Relaxed structures: amorphous SiO2/HfO2 with an oxide layer of 75% Sc and 25% W

Each slab has the added oxide between SiO2 below and HfO2 above. Learned potentials melted, quenched and relaxed it. DFT then relaxed only its middle, for up to 12 steps.

A slab (Hf24O111Sc6Si24W2), relaxed in r2SCAN:
167
Lattice="10.5 0 0 0 10.5 0 0 0 29" pbc="T T F"
O 6.88 1.986 5.137
O 9.453 3.037 5.127
O 0.9 5.006 5.231
O 8.8 5.603 5.351
O 7.811 8.13 5.372
O 8.746 0.333 5.51
O 3.539 5.602 5.528
O 6.226 5.941 5.63
Si 8.409 1.913 5.713
Si 9.922 4.499 5.747
O 1.839 7.519 5.741
O 4.389 0.881 5.79
O 4.967 3.49 5.836
Si 2.026 5.938 5.994
Si 7.684 6.596 5.974
O 2.057 10.131 6.042
Si 5.539 1.998 6.06
Si 4.941 5.082 6.147
O 10.185 8.838 6.06
Si 8.664 9.329 6.12
Si 1.22 8.806 6.484
Si 3.386 0.126 6.831
O 8.416 2.32 7.284
O 10.035 4.465 7.376
O 3.985 9.291 7.517
O 5.978 1.661 7.606
O 1.813 5.718 7.595
O 7.998 6.759 7.588
O 8.048 9.364 7.641
O 4.933 5.23 7.75
O 3.024 1.074 8.075
O 1.264 8.725 8.105
O 1.68 3.224 8.173
Si 0.859 4.606 8.29
O 5.887 7.891 8.299
Si 7.259 2.281 8.399
Si 7.469 8.053 8.44
Si 4.512 8.521 8.818
Si 2.745 2.343 9.013
O 6.684 3.687 9.015
Si 5.203 4.37 9.096
O 10.228 0.056 9.203
O 4.08 3.213 9.284
O 3.559 7.324 9.309
Si 0.882 9.467 9.469
O 7.896 1.414 9.601
O 0.469 4.99 9.804
O 7.944 8.047 9.995
O 4.716 9.548 10.014
Si 9.212 0.783 10.302
O 5.04 5.409 10.349
O 2.116 1.815 10.397
Si 3.861 6.494 10.652
O 1.517 9.126 10.805
O 10.072 1.93 11.041
O 2.557 5.761 11.18
Si 1.058 5.159 11.302
O 8.746 10.139 11.31
Si 7.941 8.745 11.499
Si 1.08 2.126 11.628
Si 4.821 9.176 11.582
O 4.298 7.567 11.843
O 6.388 9.11 11.904
O 1.325 3.707 12.004
O 0.081 6.003 12.25
O 4.112 10.29 12.399
O 8.326 8.043 12.866
O 1.392 1.358 12.972
Sc 2.915 0.378 13.731
Si 0.326 5.878 13.886
O 6.826 0.346 14.046
O 3.964 2.249 14.003
O 1.966 5.721 13.951
Sc 3.697 6.851 14.093
Sc 7.051 8.948 14.218
Sc 2.809 3.807 14.3
O 2.772 8.791 14.332
O 10.143 4.536 14.46
O 4.344 5.013 14.73
O 10.343 7.118 14.768
O 5.237 8.189 14.753
Hf 5.817 1.726 14.878
O 7.085 3.304 14.945
O 9.652 1.98 15.291
O 4.181 0.181 15.399
Hf 8.762 3.811 15.746
O 10.065 9.692 15.656
W 3.77 8.995 15.923
O 3.555 7.021 16.188
O 7.673 8.567 16.186
O 2.602 3.867 16.33
Hf 9.428 7.51 16.433
W 10.222 0.742 16.46
O 1.499 1.46 16.547
O 8.474 5.734 16.497
O 6.098 1.182 16.721
Hf 4.223 5.213 16.843
O 2.225 9.195 16.809
Si 1.795 2.875 17.407
O 8.795 1.122 17.529
O 4.803 9.317 17.613
O 0.286 3.4 17.727
O 8.136 3.503 17.771
O 5.524 3.835 17.819
O 5.656 6.66 17.852
O 0.317 7.3 17.907
Hf 6.734 8.614 17.982
O 0.075 10.256 18.179
Hf 6.904 1.908 18.3
Sc 7.187 5.284 18.29
O 8.234 7.408 18.554
O 2.766 2.741 18.654
O 3.417 5.379 18.68
Hf 1.555 8.957 18.689
O 7.371 10.232 18.929
O 2.609 0.113 19.151
Hf 9.704 3.428 19.524
Sc 4.284 3.528 19.556
Hf 4.499 6.777 19.645
Hf 4.373 10.199 19.581
Hf 9.303 0.255 19.682
O 8.501 5.12 19.732
Hf 9.831 6.693 19.653
O 3.106 8.204 19.694
O 5.331 1.589 19.751
O 8.219 1.975 19.916
O 5.697 8.497 20.013
O 0.21 1.667 20.101
O 0.462 5.077 20.091
O 5.654 5.134 20.14
O 0.115 8.626 20.153
O 4.414 3.357 21.742
O 9.663 3.353 21.733
O 4.414 6.857 21.741
O 9.662 6.856 21.734
O 4.415 10.36 21.741
O 9.664 10.357 21.738
O 1.694 3.359 21.929
O 6.942 3.36 21.935
O 1.693 6.857 21.933
O 6.943 6.861 21.941
O 1.694 10.356 21.932
O 6.944 10.362 21.936
Hf 0.579 1.607 22.215
Hf 5.828 1.61 22.225
Hf 0.581 5.106 22.216
Hf 5.831 5.109 22.226
Hf 0.581 8.607 22.217
Hf 5.832 8.611 22.224
Hf 3.164 3.357 23.324
Hf 8.419 3.357 23.322
Hf 3.167 6.856 23.326
Hf 8.421 6.857 23.325
Hf 3.166 10.357 23.324
Hf 8.418 10.359 23.324
O 2.022 1.609 23.741
O 4.464 1.607 23.701
O 7.273 1.61 23.749
O 9.716 1.608 23.694
O 2.022 5.107 23.746
O 4.465 5.108 23.7
O 9.717 5.105 23.691
O 2.022 8.608 23.747
O 4.465 8.607 23.697
O 9.717 8.602 23.693
O 7.275 5.108 23.752
O 7.275 8.613 23.751

A slab (Hf24O111Sc6Si24W2), relaxed in r2SCAN:
167
Lattice="10.5 0 0 0 10.5 0 0 0 30" pbc="T T F"
O 8.882 0.385 5.482
O 0.942 1.291 5.576
O 3.593 0.827 5.709
O 0.524 9.231 5.705
O 6.196 0.616 5.795
O 0.556 6.672 5.937
Si 10.387 0.167 6.062
O 2.601 3.229 6.218
Si 7.65 1.052 6.328
Si 2.325 1.642 6.318
O 7.774 2.646 6.275
O 9.667 4.363 6.434
O 2.803 8.039 6.441
O 5.389 7.23 6.624
Si 1.197 8.036 6.557
Si 4.857 0.524 6.693
O 7.023 5.058 6.698
O 4.294 5.002 7.029
Si 0.125 5.529 7.003
Si 8.195 3.984 7.054
Si 5.708 5.776 7.286
Si 4.173 8.086 7.302
Si 2.924 4.26 7.433
O 4.696 9.592 7.394
O 10.269 0.291 7.673
O 1.544 5.079 7.663
O 7.701 0.554 7.88
O 2.305 1.253 7.921
O 4.858 1.587 7.951
O 9.619 6.216 8.097
O 0.794 8.129 8.155
O 8.791 8.791 8.577
Si 8.999 10.402 8.583
O 8.339 3.732 8.651
Si 3.509 1.893 8.828
O 3.242 3.494 8.838
O 3.883 7.493 8.796
Si 9.894 7.629 8.833
O 5.988 5.991 8.874
Si 5.093 7.011 9.814
O 9.487 0.398 10.02
Si 7.949 3.833 10.214
O 3.532 1.227 10.257
O 5.986 8.304 10.294
O 9.91 7.404 10.44
O 6.378 3.581 10.739
O 8.185 5.357 10.671
O 7.109 0.356 10.865
O 8.623 2.609 11.057
O 4.495 6.214 11.098
Si 8.603 0.981 11.229
Si 6.217 9.557 11.323
O 0.036 5.016 11.362
Si 9.413 6.149 11.371
Si 3.779 0.876 11.822
O 4.777 10.069 11.823
O 2.454 4.671 11.869
O 4.671 2.18 12.311
Si 3.644 5.614 12.348
O 0.737 2.635 12.388
Si 0.982 4.196 12.378
O 9.258 0.394 12.597
O 2.426 0.531 12.555
W 6.029 3.457 12.557
O 7.008 9.054 12.648
O 9.024 6.825 12.786
O 6.95 4.92 13.113
Sc 9.03 8.797 13.197
O 4.582 4.587 13.262
O 3.154 6.803 13.317
Sc 0.774 1.011 13.453
O 7.01 2.38 13.599
O 0.642 4.769 13.862
O 0.457 9.246 13.982
Sc 5.973 9.561 14.418
O 4.503 0.262 14.506
Sc 7.608 6.114 14.662
Si 3.593 7.181 14.847
O 5.018 7.898 14.798
O 8.025 8.222 14.855
O 3.585 2.635 15.102
O 10.248 2.552 15.219
Si 10.355 4.216 15.163
O 8.736 4.491 15.155
O 1.921 0.647 15.307
Si 3.547 1.084 15.501
Sc 4.745 4.172 15.51
O 2.521 8.268 15.473
O 7.292 0.268 15.642
Hf 7.999 2.251 15.615
O 3.424 5.809 15.725
O 9.973 0.114 15.788
W 1.039 9.291 15.756
O 6.193 5.912 16.024
O 6.388 3.109 16.283
O 0.616 4.868 16.398
O 10.35 8.165 16.417
Hf 8.524 9.359 16.504
O 3.963 0.63 17.023
Sc 0.311 1.518 17.093
O 4.125 3.853 17.37
Hf 2.354 4.928 17.386
O 8.785 2.08 17.474
O 1.333 10.112 17.55
O 7.969 7.81 17.704
O 1.579 2.94 17.811
O 1.982 6.786 17.917
Hf 6.192 6.751 17.933
O 7.511 4.903 17.971
O 5.374 8.66 18.084
Hf 5.946 3.606 18.285
O 9.006 10.087 18.342
O 6.195 1.415 18.621
Hf 4.817 10.451 18.64
O 5.209 5.38 18.971
Hf 8.224 1.254 19.349
O 9.893 6.563 19.438
O 0.159 1.256 19.51
Hf 8.607 5.03 19.587
Hf 8.723 8.378 19.563
Hf 1.51 10.197 19.597
O 3.014 1.203 19.695
O 2.301 4.896 19.673
Hf 1.389 6.973 19.709
Hf 1.334 2.988 19.763
O 10.105 3.813 19.751
O 2.848 8.598 19.773
O 7.296 3.236 19.942
O 7.245 6.815 19.921
O 7.272 10.026 20.012
O 0.217 8.754 20.062
O 4.787 10.207 20.916
O 4.742 3.201 20.997
O 4.695 6.718 21.19
O 8.21 1.421 21.498
Hf 3.771 4.966 21.549
O 2.298 3.096 21.641
O 8.149 4.993 21.591
O 2.262 6.72 21.628
O 8.231 8.391 21.591
Hf 3.786 1.451 21.658
Hf 3.773 8.455 21.654
O 2.287 10.249 21.682
Hf 6.685 3.196 21.929
Hf 6.684 6.7 21.929
Hf 6.685 10.197 21.932
O 5.796 4.948 22.547
O 5.794 1.447 22.554
O 10.27 3.188 22.585
O 10.269 6.693 22.588
O 5.794 8.447 22.556
O 10.268 10.191 22.597
Hf 9.206 1.445 23.302
Hf 9.208 4.946 23.289
Hf 9.207 8.446 23.297
O 2.847 1.444 23.475
Hf 1.52 3.193 23.522
O 2.849 4.947 23.474
Hf 1.521 6.694 23.524
O 2.851 8.446 23.485
Hf 1.521 10.191 23.527
O 7.992 3.195 23.648
O 7.99 6.69 23.644
O 7.99 10.191 23.655
O 0.481 1.446 24.371
O 0.481 4.941 24.361
O 0.48 8.44 24.369

A slab (Hf24O111Sc6Si24W2), relaxed in r2SCAN:
167
Lattice="10.5 0 0 0 10.5 0 0 0 29" pbc="T T F"
O 8.595 2.858 5.105
O 0.786 3.398 5.281
O 10.207 0.818 5.369
O 5.875 2.416 5.426
O 2.65 5.409 5.443
O 3.262 2.797 5.58
O 1.741 9.798 5.645
Si 10.053 2.413 5.707
O 3.583 8.041 5.653
O 4.184 0.282 5.865
Si 7.246 3.088 6.006
Si 2.167 3.931 5.984
Si 4.482 1.883 6.11
O 9.866 8.601 6.063
O 5.073 6.066 6.217
Si 3.209 9.513 6.241
Si 0.245 10.005 6.179
O 7.181 4.684 6.288
Si 3.532 6.531 6.257
O 7.477 7.368 6.255
Si 6.567 6.095 6.792
Si 8.673 8.107 7.087
O 10.048 2.59 7.317
O 7.49 2.323 7.415
O 2.063 4.099 7.619
O 4.572 2.184 7.699
O 2.935 6.519 7.778
O 3.147 9.309 7.843
O 0.291 10.341 7.769
O 8.343 9.506 7.882
Si 8.811 2.454 8.337
O 6.499 6.269 8.413
O 8.938 7.068 8.356
Si 2.335 5.307 8.689
Si 9.527 10.202 8.779
O 5.134 0.235 9.194
O 8.975 1.141 9.225
Si 4.824 1.861 9.232
Si 4.031 9.503 9.203
O 8.587 3.632 9.373
Si 7.764 6.71 9.401
O 4.73 8.053 9.362
O 3.598 4.83 9.594
O 5.682 3.207 9.723
O 1.096 5.419 9.733
O 3.565 1.892 10.242
O 9.891 9.534 10.176
O 7.117 7.925 10.266
Si 4.905 4.476 10.454
O 8.226 5.736 10.562
Si 5.593 7.515 10.618
O 3.164 9.655 10.579
Si 8.456 4.179 10.893
O 5.54 5.899 10.87
Si 0.887 4.631 11.174
O 1.803 3.337 11.273
O 9.929 4.085 11.524
Si 3.203 2.668 11.609
O 10.261 7.636 11.678
Si 9.78 9.213 11.764
O 7.39 3.602 11.943
O 4.421 3.784 11.885
O 5.015 8.265 11.93
Si 3.537 8.976 12.007
O 2.414 7.88 12.326
O 1.307 5.611 12.379
O 8.328 9.373 12.437
Si 0.994 7.169 12.572
O 0.38 9.97 12.708
O 3.161 1.845 12.937
O 3.69 9.961 13.257
O 5.94 1.129 13.366
Sc 6.304 3.019 13.486
Sc 7.279 10.108 13.876
O 0.459 7.456 14.096
W 4.053 0.922 14.424
Sc 1.016 9.959 14.535
O 8.748 0.641 14.718
O 4.582 2.706 14.949
O 7.673 3.07 15.069
O 2.52 8.553 15.126
O 2.436 0.844 15.2
O 2.475 5.72 15.168
O 7.312 9.022 15.601
O 5.057 10.417 15.556
W 1.58 7.149 15.656
Si 8.415 1.755 15.811
Sc 3.665 4.234 16.031
O 4.996 5.548 16.137
O 7.721 6.048 16.064
O 0.16 9.019 16.145
Sc 8.82 4.452 16.233
O 10.449 6.111 16.238
Sc 8.8 7.737 16.231
O 9.769 2.511 16.355
O 7.353 1.242 17.019
Hf 6.123 9.502 17.254
O 1.919 7.381 17.508
Hf 6.199 6.079 17.575
O 1.826 4.146 17.704
O 7.349 7.809 17.709
O 4.868 7.937 17.747
O 4.399 3.626 17.797
O 7.124 4.12 17.765
O 1.868 0.68 17.896
O 4.915 0.598 18.049
O 9.892 0.596 18.022
O 9.764 4.306 18.059
Hf 0.656 2.353 18.189
Hf 5.927 2.381 18.225
O 9.857 7.681 18.16
Hf 0.617 9.482 18.161
Hf 0.605 5.866 18.349
O 7.33 9.719 19.119
Hf 3.369 0.557 19.409
Hf 3.262 4.131 19.425
Hf 3.584 7.656 19.362
O 2.181 9.218 19.403
Hf 8.582 0.716 19.511
Hf 8.392 4.266 19.523
O 7.401 6.028 19.477
Hf 8.387 7.833 19.506
O 2.163 2.415 19.629
O 7.385 2.379 19.635
O 2.181 5.931 19.601
O 4.705 5.863 19.655
O 4.707 2.396 19.935
O 9.953 2.44 19.867
O 9.862 9.449 19.946
O 9.895 5.877 19.991
O 4.584 9.366 20.002
O 3.516 0.654 21.573
O 8.766 0.66 21.567
O 3.512 4.158 21.57
O 8.761 4.16 21.568
O 3.514 7.658 21.573
O 8.764 7.651 21.57
O 0.791 0.653 21.769
O 6.043 0.654 21.76
O 0.789 4.154 21.773
O 6.039 4.154 21.761
O 0.791 7.648 21.772
O 6.041 7.655 21.762
Hf 4.926 2.403 22.051
Hf 10.177 2.403 22.055
Hf 4.925 5.904 22.05
Hf 10.175 5.901 22.06
Hf 4.925 9.405 22.055
Hf 10.178 9.401 22.054
Hf 2.263 0.651 23.158
Hf 7.513 0.654 23.15
Hf 2.263 4.152 23.159
Hf 7.509 4.153 23.152
Hf 2.263 7.65 23.16
Hf 7.51 7.653 23.152
O 3.556 2.403 23.524
O 8.804 2.406 23.523
O 3.559 5.904 23.527
O 8.804 5.903 23.532
O 3.556 9.406 23.53
O 8.804 9.407 23.521
O 1.114 2.402 23.585
O 6.362 2.404 23.578
O 1.116 5.901 23.591
O 6.363 5.904 23.576
O 1.114 9.4 23.583
O 6.364 9.404 23.578

A slab (Hf24O111Sc6Si24W2), relaxed in r2SCAN:
167
Lattice="10.5 0 0 0 10.5 0 0 0 29" pbc="T T F"
O 2.804 2.815 5.141
O 8.186 3.61 5.122
O 5.684 2.677 5.288
O 4.209 0.537 5.352
O 9.304 6.249 5.379
O 7.726 0.898 5.506
O 0.268 4.088 5.462
O 0.856 7.983 5.564
Si 4.201 2.12 5.714
Si 7.235 2.443 5.797
Si 9.264 4.665 5.795
O 8.827 8.846 5.805
O 6.186 9.282 5.785
O 3.549 8.567 5.872
Si 1.425 3.113 6.033
Si 9.853 7.605 6.115
Si 4.667 9.713 6.173
Si 7.643 9.903 6.198
O 0.707 1.694 6.426
Si 2.077 8.446 6.547
O 1.689 9.894 7.152
O 4.124 2.274 7.32
O 7.365 2.613 7.419
O 1.978 3.761 7.418
O 8.797 4.752 7.35
Si 0.971 0.713 7.709
O 10.065 7.369 7.741
O 2.145 7.383 7.78
O 4.688 10.034 7.761
O 7.71 10.076 7.808
Si 2.926 2.761 8.287
Si 7.881 3.848 8.337
O 10.11 0.345 8.472
O 1.993 1.491 8.717
Si 0.854 7.152 8.744
Si 8.618 0.82 8.754
O 8.727 2.526 9.14
Si 4.79 9.401 9.249
O 6.692 4.165 9.412
O 5.231 7.829 9.431
O 0.81 5.745 9.505
O 3.451 3.53 9.592
O 0.722 8.324 9.898
O 3.423 9.658 10.082
O 5.885 10.21 10.089
O 8.383 0.222 10.213
O 8.915 6.098 10.632
O 4.048 5.886 10.665
Si 6.524 3.4 10.884
Si 10.482 5.653 10.927
Si 5.114 7.094 10.901
Si 7.021 0.273 11.02
Si 3.709 4.35 10.951
O 6.566 1.829 11.242
O 0.01 4.143 11.384
O 6.491 6.494 11.52
Si 0.667 8.375 11.538
O 5.067 3.664 11.584
Si 3.497 9.466 11.717
O 7.639 4.086 11.799
Si 7.92 5.785 11.91
O 0.629 6.786 11.937
O 4.496 8.174 11.945
O 2.604 4.138 12.078
O 1.99 9.081 12.157
O 9.921 9.179 12.203
O 7.392 10.028 12.396
O 4.112 0.256 12.47
O 9.411 1.315 12.682
Sc 9.496 3.308 12.78
Si 8.97 10.298 12.917
O 8.667 5.727 13.278
Sc 4.932 1.779 13.36
Si 2.266 3.98 13.659
O 0.739 3.481 13.944
O 6.825 1.53 14.127
O 3.148 2.677 14.191
O 2.604 5.287 14.519
O 8.761 9.945 14.518
O 8.751 3.25 14.792
O 5.378 3.369 14.922
O 2.997 8.81 14.998
O 4.788 0.701 15.34
W 7.091 2.928 15.468
Sc 6.923 10.265 15.477
Sc 1.595 6.561 15.699
Sc 0.043 3.225 15.819
O 5.528 8.783 16.125
Hf 3.714 2.53 16.186
W 3.886 9.683 16.169
Sc 9.863 9.783 16.233
O 0.098 1.204 16.281
O 0.406 5.114 16.331
O 0.669 8.304 16.342
O 7.128 4.354 16.577
O 2.788 0.808 16.689
O 7.191 1.567 16.695
O 7.935 9.374 17.007
O 2.073 3.204 17.149
O 2.274 6.526 17.628
O 4.993 3.047 17.705
O 3.159 9.077 17.729
O 5.016 6.639 18.001
Hf 1.174 1.412 18.053
O 10.312 3.095 18.163
Hf 6.399 8.277 18.229
O 0.123 10.02 18.242
O 5.416 10.273 18.185
Hf 0.977 4.925 18.346
Hf 6.088 4.922 18.319
O 10.376 6.681 18.401
Hf 1.248 8.21 18.398
O 7.493 6.381 18.551
Hf 6.188 1.642 18.701
O 7.269 3.466 19.179
O 2.47 0.718 19.346
O 7.997 1.089 19.406
O 7.919 8.598 19.608
O 2.354 5.071 19.735
Hf 3.736 6.486 19.7
Hf 3.916 9.99 19.731
Hf 9.094 2.938 19.78
Hf 9.012 6.783 19.792
Hf 9.264 10.09 19.788
O 2.617 8.223 19.933
O 5.257 8.299 20.036
O 9.972 4.828 20.078
O 5.234 5.081 20.133
O 10.42 1.361 20.162
O 10.406 8.348 20.222
O 5.152 1.179 20.262
O 3.97 3.072 21.852
O 9.221 3.08 21.855
O 3.975 6.578 21.851
O 9.223 6.576 21.856
O 3.973 10.083 21.855
O 9.225 10.077 21.856
O 6.499 3.075 22.049
O 1.251 6.576 22.045
O 6.503 10.077 22.046
O 1.248 3.078 22.051
O 6.501 6.578 22.052
O 1.25 10.076 22.053
Hf 0.136 1.326 22.339
Hf 5.384 1.325 22.339
Hf 0.135 4.827 22.339
Hf 5.388 4.826 22.335
Hf 0.137 8.326 22.34
Hf 5.389 8.328 22.337
Hf 2.722 3.075 23.438
Hf 7.97 3.075 23.439
Hf 2.723 6.575 23.434
Hf 7.973 6.576 23.442
Hf 2.723 10.076 23.441
Hf 7.972 10.076 23.439
O 4.016 1.328 23.815
O 9.264 1.329 23.81
O 4.017 4.825 23.805
O 9.266 4.828 23.814
O 4.017 8.328 23.806
O 9.267 8.326 23.812
O 1.574 1.327 23.866
O 6.823 1.326 23.865
O 1.576 4.829 23.864
O 6.825 4.826 23.864
O 1.576 8.324 23.865
O 6.826 8.33 23.867

A slab (Hf24O111Sc6Si24W2), relaxed in r2SCAN:
167
Lattice="10.5 0 0 0 10.5 0 0 0 29" pbc="T T F"
O 7.322 1.73 5.168
O 6.641 9.567 5.247
O 9.236 10.458 5.276
O 7.495 7.1 5.433
O 0.609 8.67 5.392
O 7.77 4.581 5.485
O 1.306 0.767 5.636
Si 7.697 0.242 5.72
O 10.034 6.24 5.699
O 4.83 7.526 5.835
O 2.22 6.694 5.893
Si 0.179 10.134 5.931
Si 6.352 8.117 5.979
O 3.028 2.708 6.106
Si 7.357 3.101 6.074
Si 8.454 5.959 6.075
O 4.219 4.967 6.195
Si 0.727 7.261 6.193
Si 3.73 6.478 6.46
O 5.844 3.1 6.691
Si 1.938 1.7 6.808
Si 4.263 3.494 6.862
O 8.655 2.882 7.003
O 7.672 0.173 7.354
O 0.671 2.4 7.609
O 6.643 8.289 7.562
O 0.143 10.117 7.561
O 8.443 6.073 7.709
O 0.541 7.594 7.793
O 2.887 0.908 7.894
O 3.634 6.554 8.057
Si 9.725 2.888 8.19
Si 7.491 9.409 8.363
O 3.903 3.24 8.454
Si 0.024 8.908 8.642
O 10.012 4.357 8.825
O 8.914 8.774 8.823
Si 3.389 1.861 9.108
Si 8.638 5.22 9.074
O 9.067 1.908 9.33
O 7.546 4.031 9.504
Si 3.638 7.099 9.597
O 4.511 0.902 9.782
O 3.931 8.726 9.759
O 6.929 9.972 9.765
O 0.804 9.041 10.03
O 2.272 2.272 10.198
Si 8.108 2.743 10.349
O 8.635 6.195 10.313
O 2.182 6.851 10.267
O 4.819 6.327 10.436
Si 4.054 10.073 10.638
O 6.867 1.849 10.984
Si 1.256 7.896 11.144
Si 6.79 0.199 11.19
O 2.735 0.069 11.407
O 9.085 3.216 11.521
Si 2.15 1.558 11.664
O 10.392 7.294 11.727
O 5.335 10.019 11.68
Si 8.953 6.631 11.834
Si 4.831 5.93 12.027
O 0.614 1.55 12.158
O 3.587 4.867 12.164
O 7.7 7.519 12.34
O 2.072 8.344 12.418
O 7.601 10.354 12.52
O 6.069 4.965 12.606
O 3.109 2.379 12.698
Si 10.172 2.805 12.656
O 0.814 4.015 12.749
O 4.697 7.3 12.893
Sc 5.04 2.979 12.992
O 9.024 5.465 12.964
Sc 6.345 8.587 13.183
W 2.406 4.39 13.656
O 9.309 2.434 13.948
O 3.733 9.915 14.027
Sc 2.949 8.104 14.11
Hf 7.498 5.411 14.175
O 2.262 6.037 14.192
Sc 7.967 0.958 14.416
O 5.691 1.633 14.394
O 4.197 3.958 14.425
O 9.561 10.116 14.718
O 6.547 7.029 14.785
O 6.566 9.679 14.981
O 1.769 3.54 15.12
O 7.014 3.794 15.148
Hf 4.72 0.026 15.491
O 1.318 8.596 15.48
O 1.336 0.861 16.02
Sc 5.232 3.138 16.022
W 0.285 9.935 15.967
O 8.803 5.333 16.102
O 4.192 8.355 16.096
O 8.158 1.483 16.284
Hf 6.548 8.174 16.381
O 3.892 1.559 16.48
O 8.466 7.86 16.681
Hf 2.166 2.645 16.837
Hf 8.485 3.293 16.804
O 3.723 4.067 17.024
Si 9.118 6.479 17.246
O 0.098 3.066 17.304
O 0.163 6.635 17.65
O 5.54 9.781 17.573
O 10.043 9.907 17.627
O 6.442 3.256 17.664
O 5.754 6.925 17.81
Hf 3.898 8.028 18.11
O 8.28 6.1 18.611
O 2.158 8.622 18.623
O 2.217 3.094 18.844
O 8.677 3.391 18.901
Sc 3.773 4.436 18.896
O 3.036 6.261 18.85
O 7.719 0.934 19.334
Hf 0.224 3.221 19.336
Hf 1.107 6.999 19.348
O 7.638 8.788 19.439
Hf 6.853 2.906 19.547
Hf 6.756 6.85 19.531
Hf 9.342 10.116 19.466
Hf 6.108 10.227 19.451
O 5.299 1.544 19.949
O 5.613 4.87 19.897
O 5.08 8.407 19.909
O 10.333 1.335 19.996
O 0.24 5.098 20
O 10.325 8.441 20.044
O 1.282 3.214 21.64
O 6.53 3.219 21.634
O 1.283 6.72 21.639
O 6.531 6.716 21.632
O 1.283 10.216 21.644
O 6.532 10.216 21.634
O 4.001 3.217 21.825
O 9.255 3.218 21.833
O 4.005 6.718 21.833
O 9.254 6.72 21.828
O 4.004 10.22 21.826
O 9.257 10.217 21.834
Hf 5.121 1.469 22.113
Hf 10.372 1.468 22.125
Hf 5.118 4.967 22.115
Hf 10.368 4.97 22.119
Hf 5.121 8.469 22.113
Hf 10.373 8.467 22.124
Hf 2.534 3.216 23.223
Hf 7.782 3.217 23.22
Hf 2.534 6.717 23.224
Hf 7.781 6.717 23.218
Hf 2.539 10.217 23.225
Hf 7.784 10.216 23.22
O 1.24 1.469 23.601
O 3.684 1.467 23.642
O 6.488 1.47 23.587
O 8.929 1.467 23.646
O 1.237 4.971 23.592
O 3.679 4.963 23.644
O 6.484 4.968 23.59
O 8.927 4.97 23.643
O 1.242 8.466 23.599
O 3.685 8.47 23.643
O 6.489 8.468 23.588
O 8.931 8.465 23.646
